Relaxed structures: I-42d CuGaSe2(110) on Pm-3m TlCl(110)

1 cell of CuGaSe2(110) on 2 of TlCl(110), with [1-1-1] along [1-11]; the film is strained by −2.8% and −4.0% in the plane and +2.8% along its normal. The learned potential PET-MAD placed the film on the substrate, for up to three pairs of terminations. DFT then relaxed up to 6 Å on each side of the interface, with the rest of the substrate held and the rest of the film rigid, and the same atoms of each slab alone.

The interface (14 Cl, 12 Cu, 12 Ga, 24 Se and 14 Tl atoms), relaxed in r2SCAN+rVV10:
76
Lattice="3.7962 5.3686 0 -3.7962 5.3686 0 0 0 56" pbc="T T F"
Cl 1.888 2.689 6.936
Tl -0.011 5.367 6.867
Tl 3.785 5.367 6.867
Cl 1.888 8.058 6.936
Cl -1.9 5.369 9.495
Cl 1.896 5.369 9.495
Tl 0.003 2.684 9.55
Tl 0.003 8.053 9.55
Tl 0 0 12.301
Cl -1.898 2.684 12.301
Cl 1.898 2.684 12.301
Tl 0 5.369 12.301
Tl 0 2.684 14.986
Cl -1.898 5.369 14.986
Cl 1.898 5.369 14.986
Tl 0 8.053 14.986
Tl 0 0 17.67
Cl -1.898 2.684 17.67
Cl 1.898 2.684 17.67
Tl 0 5.369 17.67
Tl -0.004 2.694 20.292
Cl -1.935 5.362 20.312
Cl 1.93 5.447 20.392
Tl -0.114 8.061 20.453
Cl 1.867 2.695 22.998
Tl 0.014 5.232 23.08
Tl 0.092 0.169 23.208
Cl 1.836 7.708 24.241
Se 0.015 4.867 26.06
Se 0.014 10.131 26.25
Ga -1.79 3.42 26.331
Cu 1.806 3.702 26.868
Cu 0.154 5.829 28.217
Ga 0.077 0.639 28.306
Se 1.938 7.4 28.298
Se -1.732 7.33 28.355
Cu -1.813 3.277 30.334
Se 0.076 4.698 30.32
Se 0.109 10.083 30.349
Ga 1.997 3.291 30.355
Cu 0.092 0.579 32.375
Ga 0.095 5.983 32.369
Se -1.829 7.38 32.379
Se 2.017 7.384 32.36
Ga -1.8 3.297 34.405
Cu 1.99 3.266 34.401
Se 0.119 4.701 34.413
Se 0.071 10.063 34.395
Ga 0.095 0.614 36.435
Cu 0.092 5.948 36.441
Se -1.779 7.384 36.426
Se 1.967 7.38 36.445
Cu -1.806 3.266 38.467
Ga 1.996 3.297 38.471
Se 0.071 4.694 38.461
Se 0.119 10.07 38.479
Cu 0.092 0.579 40.507
Ga 0.095 5.983 40.501
Se -1.829 7.38 40.511
Se 2.017 7.384 40.491
Ga -1.8 3.297 42.537
Cu 1.99 3.266 42.533
Se 0.119 4.701 42.545
Se 0.071 10.063 42.527
Cu 0.093 5.969 44.548
Ga 0.122 0.614 44.55
Se -1.782 7.419 44.558
Se 1.99 7.388 44.613
Se 0.169 10.009 46.538
Ga 1.937 3.376 46.597
Se -0.04 4.694 46.557
Cu -1.826 3.001 46.862
Cu 0.027 1.056 47.999
Ga 0.235 6.511 48.068
Se -1.802 7.554 48.667
Se 2.061 7.45 49.065

The slab of Pm-3m TlCl(110) alone (14 Cl and 14 Tl atoms), relaxed in r2SCAN+rVV10:
28
Lattice="3.7962 5.3686 0 -3.7962 5.3686 0 0 0 30.24" pbc="T T F"
Tl -0.011 5.367 7.001
Tl 3.785 5.367 7.001
Cl 1.888 2.689 7.069
Cl 1.888 8.058 7.069
Cl -1.9 5.369 9.628
Cl 1.896 5.369 9.628
Tl 0.003 2.684 9.684
Tl 0.003 8.053 9.684
Tl 0 0 12.435
Cl -1.898 2.684 12.435
Cl 1.898 2.684 12.435
Tl 0 5.369 12.435
Tl 0 2.684 15.119
Cl -1.898 5.369 15.119
Cl 1.898 5.369 15.119
Tl 0 8.053 15.119
Tl 0 0 17.803
Cl -1.898 2.684 17.803
Cl 1.898 2.684 17.803
Tl 0 5.369 17.803
Tl -0.009 2.683 20.44
Cl -1.896 5.368 20.579
Cl 1.9 5.366 20.58
Tl -0.005 8.049 20.646
Tl 0.021 0.176 23.136
Cl -1.853 2.686 23.129
Cl 1.872 2.68 23.135
Tl 0.022 5.18 23.14

The strained slab of I-42d CuGaSe2(110) alone (12 Cu, 12 Ga and 24 Se atoms), relaxed in r2SCAN+rVV10:
48
Lattice="3.7962 5.3686 0 -3.7962 5.3686 0 0 0 38.4" pbc="T T F"
Se 0.165 4.774 7.564
Se 0.099 10.239 7.991
Ga -1.651 3.843 8.595
Cu 1.916 3.764 8.652
Cu 0.067 5.706 9.76
Ga 0.037 0.699 10.06
Se -1.731 7.344 10.111
Se 1.85 7.389 10.101
Se 0.095 4.731 12.031
Cu -1.8 3.311 12.102
Ga 2.021 3.317 12.104
Se 0.12 10.123 12.1
Cu 0.094 0.601 14.123
Ga 0.097 6.005 14.117
Se -1.827 7.401 14.127
Se 2.019 7.406 14.108
Cu 1.992 3.288 16.149
Se 0.072 10.085 16.143
Ga -1.798 3.319 16.153
Se 0.121 4.723 16.161
Ga 0.097 0.636 18.183
Cu 0.094 5.97 18.189
Se -1.777 7.406 18.174
Se 1.969 7.401 18.193
Cu -1.804 3.288 20.215
Ga 1.998 3.319 20.219
Se 0.072 4.716 20.209
Se 0.121 10.092 20.227
Ga 0.097 6.005 22.249
Se 2.019 7.406 22.239
Cu 0.094 0.601 22.255
Se -1.827 7.401 22.259
Ga -1.798 3.319 24.285
Cu 1.992 3.288 24.281
Se 0.121 4.723 24.293
Se 0.072 10.085 24.275
Ga 0.124 0.636 26.298
Cu 0.094 5.991 26.296
Se -1.78 7.441 26.306
Se 1.992 7.41 26.361
Ga 1.939 3.398 28.345
Se -0.038 4.716 28.304
Se 0.171 10.031 28.286
Cu -1.824 3.023 28.61
Cu 0.028 1.077 29.747
Ga 0.237 6.533 29.816
Se -1.8 7.575 30.415
Se 2.063 7.472 30.813
